Relaxed structures: F-43m TiPtGe(110) on Fm-3m Ba2MgWO6(110)

2 cells of TiPtGe(110) on 1 of Ba2MgWO6(110), with [001] along [1-10]; the film is strained by −3.8% and −3.8% in the plane and +3.4% along its normal. The learned potential PET-MAD placed the film on the substrate, for up to three pairs of terminations. DFT then relaxed up to 6 Å on each side of the interface, with the rest of the substrate held and the rest of the film rigid, and the same atoms of each slab alone.

The interface (14 Ba, 22 Ge, 7 Mg, 42 O, 22 Pt, 22 Ti and 7 W atoms), relaxed in r2SCAN+rVV10:
136
Lattice="5.7104 0 0 0 8.0757 0 0 0 57.6" pbc="T T F"
O 1.409 4.038 7.198
O 4.299 4.038 7.198
W 5.709 4.04 8.3
O 5.707 2.029 8.447
O 5.709 6.047 8.444
Ba 2.855 2.199 8.482
Ba 2.856 5.879 8.484
Mg 5.709 0.002 8.774
O 1.367 4.038 9.854
O 4.342 4.039 9.853
O 1.541 8.074 9.923
O 4.168 8.073 9.923
O 2.855 1.92 11.335
Ba 0.001 2.101 11.294
Mg 2.855 4.038 11.311
Ba 0 5.977 11.296
O 2.853 6.156 11.337
W 2.856 0.001 11.354
O 1.49 0 12.692
O 4.22 0 12.692
O 1.365 4.038 12.817
O 4.346 4.038 12.817
Mg 0 0 14.182
Ba 2.855 2.019 14.182
O 0 2.108 14.182
W 0 4.038 14.182
O 0 5.968 14.182
Ba 2.855 6.057 14.182
O 1.365 4.038 15.547
O 4.346 4.038 15.547
O 1.49 0 15.672
O 4.22 0 15.672
W 2.855 0 17.037
O 2.855 1.93 17.037
Ba 0 2.019 17.037
Mg 2.855 4.038 17.037
Ba 0 6.057 17.037
O 2.855 6.146 17.037
O 1.49 0 18.402
O 4.22 0 18.402
O 1.365 4.038 18.528
O 4.346 4.038 18.528
Mg 0 0 19.893
Ba 2.855 2.019 19.893
O 0 2.108 19.893
W 0 4.038 19.893
O 0 5.968 19.893
Ba 2.855 6.057 19.893
O 1.365 4.038 21.257
O 4.346 4.038 21.257
O 1.491 8.04 21.421
O 4.22 8.056 21.433
O 2.827 1.922 22.699
Ba 0.019 2.008 22.722
Ba -0.001 6.048 22.706
W 2.846 0.016 22.792
Mg 2.876 4.016 22.78
O 2.87 6.159 22.851
O 4.473 3.851 24.115
O 1.48 0.064 24.192
O 4.196 0.126 24.19
O 1.434 3.931 24.345
O 5.601 5.991 25.276
Ba 2.88 2.067 25.633
W 5.675 4.134 25.599
Mg 5.629 8.014 25.646
Ba 2.817 6.114 25.683
O 0.228 2.186 26.213
O 4.097 4.093 26.587
O 1.031 4.694 27.116
Ti 0.197 1.72 28.228
Pt 4.549 7.746 28.389
Ti 0.265 5.611 28.577
Ge 2.837 1.541 28.714
Pt 4.258 3.673 28.762
Ge 3.11 5.839 29.01
Ge 5.655 7.751 30.737
Pt 1.393 1.679 30.786
Ti 2.868 3.677 30.814
Ge 5.653 3.669 30.811
Ti 2.909 7.775 30.783
Pt 1.407 5.725 30.857
Ti 0.01 1.681 32.943
Ge 2.773 1.678 32.964
Pt 4.26 3.694 32.967
Ti 0.007 5.722 32.967
Ge 2.793 5.726 32.989
Pt 4.264 7.747 32.958
Pt 1.403 1.682 35.126
Ti 2.869 3.701 35.126
Ge 5.64 3.701 35.127
Pt 1.403 5.72 35.126
Ti 2.869 7.739 35.126
Ge 5.64 7.739 35.127
Ti 0.013 1.682 37.295
Ge 2.784 1.682 37.296
Pt 4.258 3.701 37.295
Ti 0.013 5.72 37.295
Ge 2.784 5.72 37.296
Pt 4.258 7.739 37.295
Pt 1.403 1.682 39.464
Ti 2.869 3.701 39.465
Ge 5.64 3.701 39.465
Pt 1.403 5.72 39.464
Ti 2.869 7.739 39.465
Ge 5.64 7.739 39.465
Ti 0.013 1.682 41.634
Ge 2.784 1.682 41.635
Pt 4.258 3.701 41.634
Ti 0.013 5.72 41.634
Ge 2.784 5.72 41.635
Pt 4.258 7.739 41.634
Pt 1.403 1.682 43.803
Ti 2.869 3.701 43.803
Ge 5.64 3.701 43.804
Pt 1.403 5.72 43.803
Ti 2.869 7.739 43.803
Ge 5.64 7.739 43.804
Ti 0.014 1.683 45.948
Ti 0.014 5.721 45.948
Ge 2.788 1.683 45.96
Pt 4.262 3.703 45.972
Ge 2.788 5.721 45.96
Pt 4.262 7.741 45.972
Pt 1.391 1.687 48.102
Ti 2.861 3.706 48.149
Ge 5.66 3.706 48.113
Pt 1.391 5.725 48.102
Ti 2.861 7.744 48.149
Ge 5.66 7.744 48.113
Pt 4.23 3.713 50.184
Pt 4.23 7.751 50.184
Ti 0.035 1.694 50.276
Ti 0.035 5.732 50.276
Ge 2.731 1.69 50.407
Ge 2.731 5.728 50.407

The strained slab of F-43m TiPtGe(110) alone (22 Ge, 22 Pt and 22 Ti atoms), relaxed in r2SCAN+rVV10:
66
Lattice="5.7104 0 0 0 8.0757 0 0 0 35.84" pbc="T T F"
Ge 2.659 1.667 6.86
Ge 2.659 5.705 6.861
Ti 0.057 1.667 7.153
Pt 4.245 3.686 7.186
Ti 0.057 5.705 7.153
Pt 4.245 7.724 7.186
Ti 2.904 3.682 9.23
Ti 2.904 7.72 9.23
Pt 1.411 1.663 9.271
Ge 5.683 3.682 9.26
Pt 1.411 5.701 9.271
Ge 5.683 7.72 9.26
Ti 0.04 1.662 11.425
Ge 2.81 1.662 11.419
Pt 4.29 3.681 11.419
Ti 0.04 5.7 11.425
Ge 2.81 5.7 11.419
Pt 4.29 7.719 11.419
Pt 1.429 1.662 13.581
Ti 2.894 3.681 13.581
Ge 5.665 3.68 13.582
Pt 1.429 5.7 13.581
Ti 2.894 7.718 13.581
Ge 5.665 7.718 13.582
Ti 0.039 1.662 15.751
Ge 2.81 1.661 15.751
Pt 4.284 3.681 15.75
Ti 0.039 5.699 15.751
Ge 2.81 5.699 15.751
Pt 4.284 7.719 15.75
Pt 1.429 1.662 17.919
Ti 2.894 3.681 17.92
Ge 5.665 3.68 17.921
Pt 1.429 5.7 17.919
Ti 2.894 7.718 17.92
Ge 5.665 7.718 17.921
Ti 0.039 1.662 20.089
Ge 2.81 1.661 20.09
Pt 4.284 3.681 20.089
Ti 0.039 5.699 20.089
Ge 2.81 5.699 20.09
Pt 4.284 7.719 20.089
Pt 1.429 1.662 22.258
Ti 2.894 3.681 22.258
Ge 5.665 3.68 22.259
Pt 1.429 5.7 22.258
Ti 2.894 7.718 22.258
Ge 5.665 7.718 22.259
Ti 0.039 1.663 24.403
Ge 2.814 1.663 24.415
Pt 4.287 3.683 24.427
Ti 0.039 5.701 24.403
Ge 2.814 5.701 24.415
Pt 4.287 7.72 24.427
Pt 1.416 1.667 26.558
Ti 2.886 3.686 26.604
Ge 5.686 3.685 26.568
Pt 1.416 5.705 26.558
Ti 2.886 7.724 26.604
Ge 5.686 7.723 26.568
Pt 4.255 3.693 28.639
Pt 4.255 7.731 28.639
Ti 0.06 1.674 28.731
Ti 0.06 5.712 28.731
Ge 2.756 1.67 28.862
Ge 2.756 5.708 28.862
